Relaxed point defects in Sn5Se4 (P21/c)

Each is one defect in a periodic cell, named by the atoms that it adds and removes. Nearby atoms may have rearranged, and its site needn't be the most stable one. Unless it was free, the lattice is the bulk crystal's, which may come from another functional.

In in place of one Sn atom (InSe24Sn29, charge +1), relaxed in r2SCAN+rVV10:
54
Lattice="-7.6387 5.7776 0.4819 4.2712 0 11.4887 7.6387 11.5552 -0.4819" pbc="T T T"
Sn 7.304 11.451 -0.379
Sn 2.683 4.145 0.043
Sn 0.01 5.768 -0.001
Sn 2.55 9.88 0.039
Se 6.378 9.431 1.251
Se -1.193 3.647 1.571
Se 3.747 6.339 1.622
Se 3.625 12.11 1.585
Se -1.021 9.591 1.696
Se -3.859 6.294 2.137
Sn 0.674 1.861 2.317
Sn 0.869 7.718 2.256
Sn 0.621 13.367 2.401
Sn 5.085 10.607 3.278
Sn -2.342 4.694 3.671
Sn -2.426 10.58 3.726
Se 2.15 3.474 3.847
Se 2.151 15.023 3.8
Se 2.214 9.302 3.92
Se 7.056 12.335 3.915
Se -0.493 6.524 4.277
Se -0.55 12.337 4.515
Sn 3.455 7.135 5.32
Sn 3.383 12.864 5.447
Sn 8.599 10.304 5.536
Sn 5.964 8.781 5.579
Sn -4.356 7.071 5.865
Sn -1.713 8.601 5.881
Sn -1.692 2.915 6.014
Sn 0.915 4.462 6.072
Sn 0.898 10.102 6.175
Se 4.858 4.97 7.047
Se 4.76 10.854 7.214
Se 2.095 2.295 7.649
Se -2.802 5.043 7.608
Se 2.126 7.951 7.551
Sn 6.726 6.778 7.75
Se 2.156 13.831 7.672
Sn 6.748 12.582 7.822
Sn -0.925 6.87 8.281
Sn 3.616 3.919 9.138
Sn 3.447 9.582 9.217
Sn 3.646 15.414 9.166
Se 8.136 10.858 9.364
Se 0.707 5.406 9.821
Se 5.393 7.802 9.8
Se 0.539 10.964 9.837
Se 5.711 13.819 10.013
Se -2.258 7.818 10.375
Sn 9.032 13.073 10.828
Sn 1.553 13.156 11.389
Sn 4.276 11.619 11.474
Sn 1.72 7.573 11.563
In -0.982 4.902 11.725

In in place of one Sn atom (InSe48Sn59, charge -1), relaxed in r2SCAN+rVV10:
108
Lattice="-3.3675 0 11.9706 -15.2774 0 0.9638 0 -17.3327 0" pbc="T T T"
Sn -0.015 -11.581 0.029
Sn -7.646 -11.572 0.493
Sn -7.632 -5.782 0.488
Sn -7.611 -0.001 0.481
Sn -5.015 -7.315 0.641
Sn -5.006 -1.542 0.641
Sn -4.994 -13.033 0.678
Sn -15.264 -5.791 0.973
Sn -12.682 -13.128 1.132
Sn -12.65 -7.338 1.128
Sn -12.636 -1.537 1.091
Se -1.2 -13.672 1.644
Se -1.14 -7.917 1.582
Se -1.139 -2.141 1.566
Se -3.817 -10.839 2.041
Se -3.789 -16.685 2.098
Se -8.786 -13.682 2.072
Se -8.775 -7.909 2.062
Se -3.802 -5.136 2.098
Se -8.784 -2.129 2.066
Se -11.436 -16.677 2.563
Se -11.43 -10.887 2.61
Se -11.447 -5.136 2.582
Sn -6.92 -15.475 2.826
Sn -6.894 -9.698 2.824
Sn -6.907 -3.907 2.83
Sn -14.562 -15.435 3.288
Sn -14.537 -9.699 3.317
Sn -14.562 -3.93 3.321
Sn -2.385 -1.038 3.632
Sn -2.509 -12.55 3.734
Sn -2.391 -6.812 3.651
Sn -10.021 -12.566 4.134
Sn -10.028 -6.806 4.122
Sn -10.048 -1.017 4.125
Se -5.478 -13.838 4.377
Se -5.467 -8.057 4.379
Se -5.471 -2.271 4.384
Se -8.162 -16.575 4.894
Se -13.107 -13.838 4.866
Se -8.136 -10.798 4.904
Se -13.114 -8.043 4.871
Se -8.155 -5.023 4.892
Se -13.116 -2.287 4.856
Se -15.754 -16.62 5.349
Se -15.793 -10.804 5.379
Se -15.81 -5.025 5.386
Sn -4.25 -16.031 5.851
Sn -4.271 -10.269 5.87
Sn -4.291 -4.482 5.877
Sn -1.709 -2.843 6.036
Sn -11.941 -10.25 6.348
Sn -11.93 -4.47 6.344
Sn -11.924 -16.04 6.354
Sn -9.306 -14.449 6.477
Sn -9.304 -8.685 6.469
Sn -9.306 -2.895 6.474
Sn -6.664 -12.898 6.617
Sn -6.678 -7.112 6.602
Sn -6.675 -1.323 6.608
Sn -16.856 -14.584 7.041
Sn -16.923 -8.705 6.954
Sn -14.342 -12.88 7.062
Sn -14.331 -7.084 7.082
Sn -14.324 -1.313 7.072
Se -2.785 -12.366 7.57
Se -2.815 -6.566 7.579
Se -2.826 -0.788 7.582
Se -5.47 -15.092 8.076
Se -10.464 -12.336 8.063
Se -5.498 -9.323 8.076
Se -10.454 -6.561 8.06
Se -5.519 -3.545 8.087
Se -10.451 -0.782 8.066
Se -13.137 -15.096 8.575
Se -13.144 -9.303 8.574
Se -13.136 -3.538 8.57
Sn -8.584 -16.322 8.833
Sn -8.609 -10.537 8.832
Sn -8.606 -4.754 8.829
In -16.229 -16.254 9.319
Sn -16.233 -10.556 9.32
Sn -16.236 -4.767 9.301
Sn -4.066 -13.424 9.641
Sn -4.081 -7.668 9.637
Sn -4.079 -1.883 9.627
Sn -11.709 -13.459 10.128
Sn -11.717 -7.656 10.12
Sn -11.734 -1.876 10.124
Se -7.182 -12.199 10.359
Se -7.186 -6.429 10.356
Se -7.163 -0.649 10.372
Se -14.793 -0.62 10.822
Se -9.811 -15.209 10.902
Se -14.821 -12.215 10.877
Se -9.846 -9.429 10.895
Se -14.818 -6.43 10.857
Se -9.841 -3.646 10.896
Se -17.476 -15.154 11.423
Se -17.484 -9.446 11.381
Se -17.477 -3.653 11.37
Sn -5.943 -15.762 11.838
Sn -5.952 -9.982 11.779
Sn -5.964 -4.236 11.824
Sn -13.605 -15.823 12.263
Sn -13.615 -10.022 12.317
Sn -13.611 -4.234 12.308
Sn -18.611 -17.308 12.918

One interstitial H atom (HSe24Sn30, charge +1), loosely relaxed in r2SCAN+rVV10:
55
Lattice="-7.6387 5.7776 0.4819 4.2712 0 11.4887 7.6387 11.5552 -0.4819" pbc="T T T"
Sn 2.672 4.163 -0.006
Sn 2.693 9.965 0.007
Sn 0.009 11.551 0.017
Sn -4.986 4.105 0.446
Se 6.505 9.485 1.153
Se -1.076 3.686 1.598
Se 3.718 6.335 1.617
Se -1.149 9.453 1.645
Se 3.745 12.129 1.64
Se -3.894 6.287 2.125
Sn 0.766 1.855 2.315
Sn 0.703 7.611 2.307
Sn 0.759 13.473 2.309
Sn 5.238 10.551 3.2
Sn -2.35 4.748 3.618
Sn -2.437 10.547 3.677
Se 2.295 3.475 3.785
Se 2.155 9.26 3.826
Se 7.095 12.366 3.917
Se 2.189 15.028 3.909
Se -0.507 6.509 4.412
Se -0.534 12.331 4.359
Sn 3.383 7.172 5.34
Sn 5.598 14.343 5.384
Sn 5.995 8.656 5.472
Sn 8.565 10.265 5.604
Sn 3.006 12.579 5.554
Sn -4.291 7.025 5.839
H -0.396 3.607 5.91
Sn 1.288 4.624 6.026
Sn -1.742 8.686 5.971
Sn 0.901 10.179 6.076
Se 4.783 4.989 7.1
Se 4.806 10.818 7.077
Se 2.072 2.271 7.538
Se -2.831 4.98 7.538
Se 2.117 8.086 7.59
Se 1.972 13.849 7.701
Sn 6.687 6.784 7.76
Sn 6.674 12.67 7.756
Sn -0.934 6.78 8.226
Sn 3.512 15.484 9.148
Sn 3.514 3.832 9.163
Sn 3.557 9.711 9.151
Se 8.146 11.055 9.313
Se 0.543 5.2 9.799
Se 5.423 7.874 9.805
Se 0.553 10.99 9.803
Se 5.355 13.639 9.835
Se -2.225 7.82 10.284
Sn 9.251 13.184 10.96
Sn 4.28 5.787 11.428
Sn 1.591 7.382 11.445
Sn 1.615 13.158 11.436
Sn -3.36 5.776 11.95

One interstitial H atom (HSe24Sn30, charge -1), loosely relaxed in r2SCAN+rVV10:
55
Lattice="-7.6387 5.7776 0.4819 4.2712 0 11.4887 7.6387 11.5552 -0.4819" pbc="T T T"
Sn 7.592 11.544 -0.392
Sn 2.605 4.064 -0.045
Sn 2.59 9.972 0.056
Sn -4.944 4.194 0.512
Se 6.417 9.47 1.132
H 0.394 12.304 1.307
Se 3.739 6.293 1.515
Se -1.137 9.45 1.639
Se -1.106 3.734 1.667
Se 3.695 12.176 1.696
Se -3.876 6.327 2.208
Sn 0.834 1.983 2.323
Sn 0.717 7.606 2.29
Sn 1.052 13.882 2.332
Sn 5.249 10.586 3.199
Se 2.22 9.277 3.733
Sn -2.28 10.746 3.662
Sn -2.35 4.769 3.77
Se 2.15 3.676 3.939
Se 7.158 12.343 3.882
Se -0.342 12.486 4.29
Se 2.228 15.386 4.313
Se -0.481 6.572 4.428
Sn 3.428 7.083 5.127
Sn 5.935 8.699 5.481
Sn 3.196 12.978 5.48
Sn 5.926 14.34 5.511
Sn -4.238 7.27 5.71
Sn 8.412 10.317 5.93
Sn -1.682 8.805 5.956
Sn 1.013 10.244 6.002
Sn 0.827 4.337 6.26
Se 4.668 5.006 7.092
Se 4.589 10.728 7.197
Se 2.023 7.859 7.252
Se -2.875 5.026 7.537
Se 2.079 2.151 7.557
Sn 6.616 6.73 7.7
Sn 6.516 12.47 7.847
Se 2.028 13.895 7.791
Sn -1.037 6.858 8.212
Sn 3.252 9.354 9.148
Sn 3.393 3.841 9.173
Sn 3.585 15.557 9.191
Se 8.13 11.054 9.439
Se 0.458 10.864 9.719
Se 0.466 5.306 9.786
Se 5.427 7.826 9.78
Se 5.37 13.676 9.923
Se -2.324 7.85 10.309
Sn 9.235 13.272 11.067
Sn 1.542 13.008 11.234
Sn 4.141 11.433 11.287
Sn 4.26 5.799 11.419
Sn 1.567 7.456 11.514

One interstitial H atom (HSe24Sn30, atomic moments summing to 0.6 μB), loosely relaxed in r2SCAN+rVV10:
55
Lattice="-7.6387 5.7776 0.4819 4.2712 0 11.4887 7.6387 11.5552 -0.4819" pbc="T T T"
Sn 2.678 4.136 -0.016
Sn 2.681 9.948 -0.006
Sn 0.002 11.565 0.006
Sn -4.966 4.112 0.46
Se 6.459 9.529 1.202
Se 3.703 6.313 1.611
Se 3.715 12.13 1.605
Se -1.144 3.736 1.661
Se -1.164 9.493 1.667
Se -3.909 6.323 2.062
Sn 0.76 1.94 2.249
Sn 0.743 7.686 2.261
Sn 0.727 13.512 2.282
Sn 5.205 10.642 3.264
Sn -2.416 4.854 3.704
Sn -2.451 10.57 3.724
Se 2.307 3.429 3.816
Se 2.186 9.271 3.847
Se 7.147 12.392 3.864
Se 2.211 14.975 3.896
Se -0.534 12.356 4.342
Se -0.463 6.549 4.355
Sn 3.38 7.132 5.362
Sn 5.622 14.326 5.371
Sn 5.988 8.686 5.491
Sn 8.602 10.322 5.542
Sn 3.061 12.52 5.57
H -0.345 3.683 5.939
Sn -4.33 6.935 5.88
Sn 1.297 4.661 6.013
Sn -1.752 8.642 5.962
Sn 0.876 10.246 6.044
Se 4.781 4.96 7.119
Se 4.76 10.759 7.164
Se 2.062 2.299 7.547
Se -2.866 4.926 7.585
Se 2.07 8.093 7.56
Sn 6.707 6.742 7.713
Sn 6.673 12.585 7.71
Se 1.97 13.862 7.656
Sn -0.917 6.7 8.164
Sn 3.534 3.791 9.186
Sn 3.498 9.604 9.228
Sn 3.495 15.41 9.194
Se 8.174 11.054 9.326
Se 0.572 5.206 9.814
Se 5.439 7.821 9.78
Se 0.572 11.019 9.825
Se 5.403 13.614 9.804
Se -2.186 7.778 10.24
Sn 9.258 13.202 10.956
Sn 4.279 5.762 11.443
Sn 1.62 7.405 11.411
Sn 1.604 13.195 11.454
Sn -3.362 5.772 11.951

One interstitial Cl atom (ClSe24Sn30, charge -1), loosely relaxed in r2SCAN+rVV10:
55
Lattice="-7.6387 5.7776 0.4819 4.2712 0 11.4887 7.6387 11.5552 -0.4819" pbc="T T T"
Sn 4.715 7.233 -0.278
Sn 0.184 5.738 0.049
Sn 2.587 9.892 -0.028
Sn -0.079 11.561 0.08
Sn -4.968 4.22 0.492
Se 6.821 9.642 1.037
Se 3.438 5.577 1.499
Se -1.151 3.747 1.65
Se -1.111 9.458 1.697
Se 3.81 12.058 1.66
Sn 0.897 2.085 2.165
Se -3.883 6.376 2.157
Sn 0.864 7.797 2.423
Cl 4.154 8.331 2.444
Sn 0.717 13.408 2.363
Sn 5.48 10.56 3.099
Sn -2.404 4.796 3.738
Se 7.42 12.358 3.736
Sn -2.401 10.489 3.753
Se 2.211 14.981 3.912
Se 2.193 3.577 3.995
Se 1.921 9.707 4.143
Se -0.556 6.622 4.387
Se -0.704 12.457 4.406
Sn 3.292 7.512 5.172
Sn 5.973 14.244 5.34
Sn 3.295 12.741 5.377
Sn 5.9 8.928 5.569
Sn 8.646 10.227 5.667
Sn -4.437 7.065 5.908
Sn -1.889 8.684 6.044
Sn 0.774 4.364 6.159
Sn 0.592 10.269 6.388
Se 4.558 5.138 7.01
Se 4.655 10.833 7.285
Se -2.798 4.849 7.448
Se 1.963 8.137 7.584
Se 2.078 13.821 7.624
Se 1.991 2.311 7.66
Sn 6.613 6.804 7.661
Sn 6.604 12.566 7.838
Sn -0.768 6.596 7.986
Sn 3.568 15.514 9.097
Sn 3.504 3.974 9.152
Sn 3.333 9.615 9.323
Se 8.143 11.021 9.366
Se 5.338 7.832 9.79
Se 0.515 11.025 9.79
Se 0.648 5.253 9.874
Se -2.329 7.742 9.888
Se 5.371 13.683 9.889
Sn 9.254 13.212 11.012
Sn 1.709 7.367 11.488
Sn -0.687 9.418 11.641
Sn -3.261 5.941 11.823

One interstitial Cl atom (ClSe24Sn30, charge +1), relaxed in r2SCAN+rVV10:
55
Lattice="-7.6387 5.7776 0.4819 4.2712 0 11.4887 7.6387 11.5552 -0.4819" pbc="T T T"
Sn -0.079 11.626 0.136
Sn 2.584 4.498 0.175
Sn -4.984 4.13 0.462
Se 3.793 12.106 1.222
Se 6.661 9.522 1.266
Se -1.288 3.545 1.534
Se -1.457 9.622 1.648
Se 3.582 6.597 1.711
Sn 0.635 7.864 1.775
Sn 0.713 1.812 2.147
Se -4.026 6.329 2.132
Sn 0.738 13.346 2.509
Cl 1.884 9.924 2.874
Sn 5.14 10.687 3.111
Sn -2.339 4.847 3.59
Se 2.216 3.395 3.735
Se 2.41 15.055 3.71
Se 7.121 12.374 3.792
Sn -2.585 10.738 3.869
Se -0.205 6.48 3.964
Se -0.559 12.415 4.613
Se 3.436 7.818 5.203
Sn 8.906 10.56 5.294
Sn 3.397 12.811 5.282
Sn 5.939 8.871 5.477
Sn 1.567 9.925 5.607
Sn -4.212 7.105 5.746
Sn -1.304 8.406 5.691
Sn 0.954 4.413 5.935
Sn -1.721 2.993 5.959
Se 5.253 4.8 6.916
Se 4.627 10.854 7.159
Se 1.98 13.785 7.36
Se 2.189 2.392 7.452
Sn 2.747 6.577 7.467
Se -2.994 4.908 7.618
Sn 6.592 12.587 7.702
Sn 6.569 6.978 7.765
Sn -1.076 6.668 8.219
Se 1.186 8.767 8.176
Sn 3.789 3.898 8.949
Se 8.218 10.956 9.017
Sn 3.375 15.16 9.189
Sn 3.221 10.019 9.314
Se 4.63 7.682 9.476
Se 0.51 5.178 9.768
Se 5.44 13.556 9.834
Se 0.403 11.496 10.037
Se -2.164 7.83 10.284
Sn 9.374 13.073 10.557
Sn 9.223 7.765 11.118
Sn 6.95 10.037 11.275
Sn 3.969 5.603 11.394
Sn 4.283 17.229 11.351
Sn 1.421 7.458 11.46

One interstitial Cl atom (ClSe24Sn30, atomic moments summing to 0.6 μB), relaxed in r2SCAN+rVV10:
55
Lattice="-7.6387 5.7776 0.4819 4.2712 0 11.4887 7.6387 11.5552 -0.4819" pbc="T T T"
Sn 7.631 11.542 -0.311
Sn 2.471 3.844 -0.057
Cl -1.253 12.742 0.211
Sn -4.891 4.154 0.519
Sn 3.265 10.238 0.564
Se 6.333 9.732 1.416
Se -1.035 9.515 1.487
Se 3.369 6.088 1.679
Se -1.089 3.758 1.842
Se 3.878 12.535 1.867
Se -3.872 6.311 2.235
Sn 0.695 7.606 2.249
Sn 0.848 13.794 2.323
Sn 0.897 2.006 2.365
Sn -2.299 10.61 3.529
Sn 5.352 10.915 3.531
Se 2.203 9.322 3.689
Sn -2.417 4.791 3.905
Se 2.218 3.614 4.05
Se 7.432 12.41 4.061
Se 2.252 15.065 4.246
Se -0.474 12.401 4.256
Se -0.453 6.581 4.405
Sn 3.368 7.15 5.104
Sn 5.881 8.723 5.535
Sn 3.309 12.742 5.653
Sn 5.913 14.381 5.656
Sn -4.243 7.18 5.751
Sn -1.683 8.726 5.874
Sn 8.524 10.097 5.912
Sn 0.939 10.285 5.936
Sn 0.835 4.343 6.302
Se 4.555 4.923 7.008
Se 1.992 7.96 7.26
Se 4.761 10.663 7.296
Se 2.06 2.161 7.575
Se -2.95 4.951 7.638
Sn 6.508 6.589 7.595
Sn 6.878 12.352 7.779
Se 2.053 13.74 7.902
Sn -0.966 6.743 8.131
Sn 3.439 3.78 9.182
Sn 3.228 9.406 9.191
Sn 3.656 15.366 9.336
Se 8.438 11.062 9.591
Se 5.275 7.648 9.715
Se 0.542 5.293 9.825
Se 0.327 10.817 9.797
Se 5.682 13.594 9.809
Se -2.303 7.731 10.221
Sn 8.085 7.385 10.812
Sn 4.845 11.129 11.033
Sn 9.4 13.428 11.114
Sn 4.198 5.7 11.478
Sn 1.574 7.422 11.515

One interstitial N atom (NSe24Sn30, charge -3), loosely relaxed in r2SCAN+rVV10:
55
Lattice="-7.6387 5.7776 0.4819 4.2712 0 11.4887 7.6387 11.5552 -0.4819" pbc="T T T"
Sn 4.351 7.815 -0.271
Sn 0.29 5.786 0.031
Sn 2.336 10.766 0.223
Sn -4.95 4.266 0.622
Se 6.482 9.568 0.846
N 3.14 9.057 1.173
Se -0.757 9.413 1.534
Se -0.993 3.742 1.715
Se 3.904 5.953 1.743
Se 3.859 12.305 1.89
Sn 0.862 13.672 2.046
Sn 1.497 7.805 2.091
Se -3.755 6.314 2.217
Sn 0.897 1.956 2.425
Sn 4.553 9.794 2.691
Sn -1.893 10.437 3.637
Se 6.999 12.163 3.67
Sn -2.322 4.725 3.825
Se 2.195 3.629 4.087
Se 2.057 9.455 4.134
Se 2.144 15.254 4.13
Se -0.302 12.471 4.236
Se -0.464 6.506 4.396
Sn 3.231 6.99 5.219
Sn 5.842 8.585 5.271
Sn 5.861 14.027 5.294
Sn 2.958 12.95 5.495
Sn 8.23 10.401 5.596
Sn -4.322 7.116 5.967
Sn -1.668 8.497 5.968
Sn 0.613 4.15 6.203
Sn 0.874 9.992 6.579
Se 4.735 5.062 7.011
Se 4.61 10.606 7.279
Se -2.79 4.936 7.44
Se 2.142 7.784 7.527
Sn 6.77 6.783 7.674
Se 2.127 2.26 7.77
Sn 6.585 12.314 7.767
Se 1.933 14.037 7.808
Sn -0.536 6.476 7.947
Sn 3.657 15.636 9.09
Sn 3.684 3.943 9.168
Sn 3.503 9.519 9.524
Se 0.607 10.787 9.612
Se 8.172 11.093 9.614
Se 5.421 13.732 9.776
Se 5.758 7.818 9.915
Se 0.681 5.174 9.966
Se -2.079 7.805 10.04
Sn 9.307 13.435 11.165
Sn 4.381 0.235 11.375
Sn 3.94 11.815 11.354
Sn 1.813 7.378 11.471
Sn -0.538 9.553 11.706

One interstitial N atom (NSe24Sn30, charge -1), loosely relaxed in r2SCAN+rVV10:
55
Lattice="-7.6387 5.7776 0.4819 4.2712 0 11.4887 7.6387 11.5552 -0.4819" pbc="T T T"
Sn 4.361 7.909 -0.199
Sn 0.225 5.793 0.061
Sn 2.342 10.781 0.167
Sn -4.808 9.743 0.318
Sn -4.954 4.135 0.576
Se 6.499 9.516 0.983
N 3.105 9.109 1.209
Se -0.958 3.685 1.641
Se -0.832 9.43 1.568
Se 3.865 12.321 1.749
Se 3.847 6.048 1.812
Sn 1.462 7.853 2.067
Se -3.812 6.275 2.167
Sn 0.704 13.506 2.269
Sn 0.796 1.794 2.442
Sn 4.478 9.868 2.772
Sn -2.274 4.713 3.695
Sn -2.079 10.35 3.682
Se 6.864 12.196 3.743
Se 2.066 15.208 3.837
Se 2.216 3.454 3.982
Se 2.037 9.371 4.207
Se -0.441 6.497 4.303
Se -0.429 12.309 4.4
Sn 5.847 8.595 5.291
Sn 3.199 12.984 5.34
Sn 5.955 14.237 5.359
Sn 3.252 7.003 5.484
Sn 8.277 10.381 5.472
Sn -1.638 8.386 5.941
Sn -4.35 7.024 6.009
Sn 0.788 4.431 6.064
Sn 0.775 10.048 6.569
Se 4.847 5.032 7.031
Se 4.779 10.792 6.994
Se -2.762 4.94 7.535
Se 2.038 13.968 7.611
Se 2.143 2.298 7.747
Sn 6.79 6.837 7.732
Sn 6.809 12.457 7.729
Se 2.188 7.98 7.834
Sn -0.735 6.553 8.197
Sn 3.741 9.701 9.14
Sn 3.627 15.469 9.118
Sn 3.701 3.953 9.151
Se 8.212 10.983 9.566
Se 0.629 10.932 9.718
Se 5.431 13.606 9.759
Se 5.609 7.911 9.882
Se 0.664 5.135 9.971
Se -2.082 7.817 10.183
Sn 9.381 13.292 10.988
Sn 3.822 11.695 11.395
Sn 1.758 7.348 11.523
Sn -3.249 5.866 11.89

One interstitial N atom (NSe24Sn30, charge -2, atomic moments summing to 0.6 μB), loosely relaxed in r2SCAN+rVV10:
55
Lattice="-7.6387 5.7776 0.4819 4.2712 0 11.4887 7.6387 11.5552 -0.4819" pbc="T T T"
Sn 4.385 7.887 -0.239
Sn 0.267 5.812 0.031
Sn 2.353 10.774 0.203
Sn -4.785 9.712 0.306
Sn -4.959 4.189 0.579
Se 6.531 9.55 0.962
N 3.153 9.091 1.199
Se -0.983 3.697 1.64
Se -0.783 9.419 1.555
Se 3.899 6.003 1.75
Se 3.893 12.324 1.793
Sn 1.511 7.833 2.079
Se -3.788 6.305 2.176
Sn 0.811 13.58 2.199
Sn 0.794 1.836 2.437
Sn 4.533 9.851 2.75
Sn -2.312 4.689 3.716
Sn -1.986 10.383 3.657
Se 6.908 12.185 3.751
Se 2.189 3.506 3.995
Se 2.125 15.248 3.973
Se 2.053 9.422 4.17
Se -0.48 6.489 4.315
Se -0.377 12.376 4.337
Sn 3.256 6.98 5.346
Sn 5.847 8.593 5.308
Sn 3.17 12.958 5.389
Sn 5.953 14.184 5.372
Sn 8.28 10.382 5.538
Sn -1.695 8.406 5.926
Sn -4.412 7.062 6.036
Sn 0.716 4.422 6.073
Sn 0.789 9.974 6.555
Se 4.817 5.048 6.996
Se 4.671 10.698 7.15
Se -2.817 4.933 7.52
Sn 6.814 6.802 7.702
Se 2.137 7.83 7.653
Sn 6.685 12.373 7.747
Se 2.003 13.954 7.662
Se 2.104 2.33 7.789
Sn -0.742 6.55 8.139
Sn 3.697 3.988 9.137
Sn 3.601 15.504 9.128
Sn 3.575 9.553 9.332
Se 8.197 11.008 9.58
Se 0.645 10.866 9.68
Se 5.441 13.668 9.772
Se 5.71 7.869 9.898
Se 0.652 5.184 9.97
Se -2.097 7.839 10.14
Sn 9.353 13.325 11.014
Sn 3.895 11.756 11.388
Sn 1.787 7.399 11.519
Sn -3.258 5.914 11.878

One interstitial C atom (CSe24Sn30, charge +2), loosely relaxed in r2SCAN+rVV10:
55
Lattice="-7.6387 5.7776 0.4819 4.2712 0 11.4887 7.6387 11.5552 -0.4819" pbc="T T T"
Sn 2.651 4.192 0.12
Sn -0.068 5.725 0.075
Sn 2.612 9.943 0.165
Sn -4.344 3.992 0.431
C 6.857 11.746 0.442
Se 6.362 9.99 1.137
Se 3.66 6.383 1.614
Se -1.256 9.49 1.741
Se 3.516 12.247 1.665
Se -1.262 3.779 1.764
Se -4 6.329 2.041
Sn 0.764 13.715 2.172
Sn 0.296 1.664 2.322
Sn 0.529 7.598 2.371
Sn 4.931 10.68 3.351
Se 2.132 3.328 3.724
Se 2.174 9.149 3.792
Sn -2.523 10.677 3.754
Sn -2.565 4.858 3.855
Se 2.177 15.102 3.94
Se 6.969 12.282 4.066
Se -0.542 12.453 4.195
Se -0.611 6.597 4.497
Sn 3.238 7.025 5.524
Sn 5.898 8.587 5.45
Sn 3.365 12.832 5.531
Sn 8.46 10.172 5.661
Sn -4.178 7.176 5.783
Sn 1.044 4.372 5.934
Sn 1.004 10.441 5.867
Sn -1.685 2.952 6.099
Sn -1.73 8.894 6.081
Se 4.852 10.773 7.146
Se 4.627 4.987 7.324
Se 2.07 2.171 7.488
Se -2.861 4.994 7.606
Se 1.986 8.267 7.61
Se 2.05 13.754 7.696
Sn 6.537 6.777 7.827
Sn 6.785 12.515 7.816
Sn -0.857 6.761 8.13
Sn 3.553 9.702 9.202
Sn 3.566 15.311 9.175
Sn 3.281 3.685 9.337
Se 8.232 10.849 9.464
Se 0.789 5.266 9.677
Se 0.488 11.022 9.847
Se 5.371 7.865 9.913
Se 5.458 13.518 9.856
Se -2.125 7.812 10.259
Sn 9.384 12.855 11.013
Sn 1.566 13.061 11.359
Sn -2.563 5.528 11.478
Sn 1.618 7.51 11.485
Sn 4.229 11.562 11.485

One interstitial C atom (CSe24Sn30, charge +4), loosely relaxed in r2SCAN+rVV10:
55
Lattice="-7.6387 5.7776 0.4819 4.2712 0 11.4887 7.6387 11.5552 -0.4819" pbc="T T T"
Sn 4.986 7.71 -0.296
Sn 2.746 9.971 -0.155
Sn 0.023 5.81 0.333
Sn -2.798 7.398 0.322
Sn -5.022 4.091 0.408
Sn -4.99 9.683 0.386
Se 4.046 12.145 1.522
Se -1.243 3.644 1.642
Se -1.273 9.834 1.643
Se -0.672 15.308 1.578
Se 3.767 6.833 2.004
Sn 0.725 8.172 2.337
Sn 1.013 13.281 2.338
Sn 0.617 1.807 2.432
Se -4.179 6.155 2.374
Sn 5.824 10.879 3.025
Sn -2.52 4.608 3.738
Sn -2.554 10.633 3.804
C 7.301 12.453 3.762
Se 2.125 3.536 3.851
Se 2.032 10.081 4.007
Se 2.335 14.732 4.061
Se -0.607 6.629 4.236
Sn 4.431 8.509 4.208
Se -0.644 12.566 4.466
Se 8.564 11.71 4.975
Sn 3.678 12.557 5.075
Sn 6.307 14.033 5.052
Sn -1.575 8.464 5.909
Sn 0.731 4.52 6.04
Sn 2.785 6.723 5.969
Sn -4.408 7.449 6.106
Sn 0.702 10.43 6.343
Sn 0.42 14.405 6.317
Se 5.171 10.316 6.733
Se 4.749 5.289 7.157
Se -3.132 5.032 7.473
Sn 6.744 12.339 7.496
Se 2.488 12.941 7.452
Se 2.003 2.645 7.791
Se 1.826 8.327 7.876
Sn 6.635 7.005 8.082
Sn -1.117 6.639 8.236
Sn 3.685 9.993 8.915
Sn 3.451 15.165 9.022
Se 8.311 10.921 9.104
Sn 3.499 4.263 9.286
Se 5.606 13.607 9.544
Se 0.54 5.384 9.89
Se 5.203 8.015 10.008
Se 0.528 11.219 10.087
Se -2.24 8.1 10.199
Sn 9.344 13.133 10.729
Sn 4.325 11.76 11.316
Sn -3.223 5.897 11.855

One interstitial C atom (CSe24Sn30), loosely relaxed in r2SCAN+rVV10:
55
Lattice="-7.6387 5.7776 0.4819 4.2712 0 11.4887 7.6387 11.5552 -0.4819" pbc="T T T"
Sn 2.764 4.168 0.028
Sn 2.727 9.954 -0.036
Sn 0.075 0.188 0.076
Sn 0.057 5.718 0.109
Sn -5.019 4.214 0.509
Se 6.62 9.567 1.175
Se -1.105 9.464 1.605
Se 3.844 12.172 1.647
Se 3.763 6.374 1.674
Se -1.197 3.761 1.757
Se -3.914 6.417 2.004
Sn 0.757 13.393 2.223
Sn 0.77 7.688 2.355
Sn 0.426 1.803 2.543
Sn 5.6 10.93 3.186
Sn -2.383 10.521 3.648
Se 2.177 3.357 3.768
Sn -2.596 4.944 3.803
Se 2.211 9.353 3.812
C 6.998 12.528 3.813
Se 2.274 14.851 3.799
Se -0.569 12.353 4.323
Se -0.537 6.607 4.417
Sn 5.963 14.149 5.061
Sn 5.142 8.794 5.166
Se 8.309 11.954 5.179
Sn 8.142 9.264 5.297
Sn 3.37 12.568 5.444
Sn 2.92 6.549 5.714
Sn -4.123 7.041 5.823
Sn 0.871 4.254 5.977
Sn -1.575 8.713 5.984
Sn 0.972 10.332 5.958
Se 4.811 5.095 7.152
Se 4.887 10.793 7.153
Se 2.136 13.868 7.534
Se 2.226 2.369 7.619
Se -2.881 5.011 7.565
Se 1.943 8.11 7.677
Sn 6.676 7 7.757
Sn 6.716 12.845 7.79
Sn -0.988 6.756 8.231
Sn 3.568 3.95 9.232
Sn 3.498 9.668 9.188
Sn 3.41 15.652 9.212
Se 8.166 11.137 9.296
Se 0.524 5.188 9.818
Se 0.5 11.112 9.799
Se 5.376 7.882 9.906
Se 5.246 13.741 9.855
Se -2.137 7.948 10.302
Sn 9.276 13.269 10.952
Sn 1.691 7.331 11.358
Sn 4.27 11.58 11.424
Sn 1.611 13.168 11.449
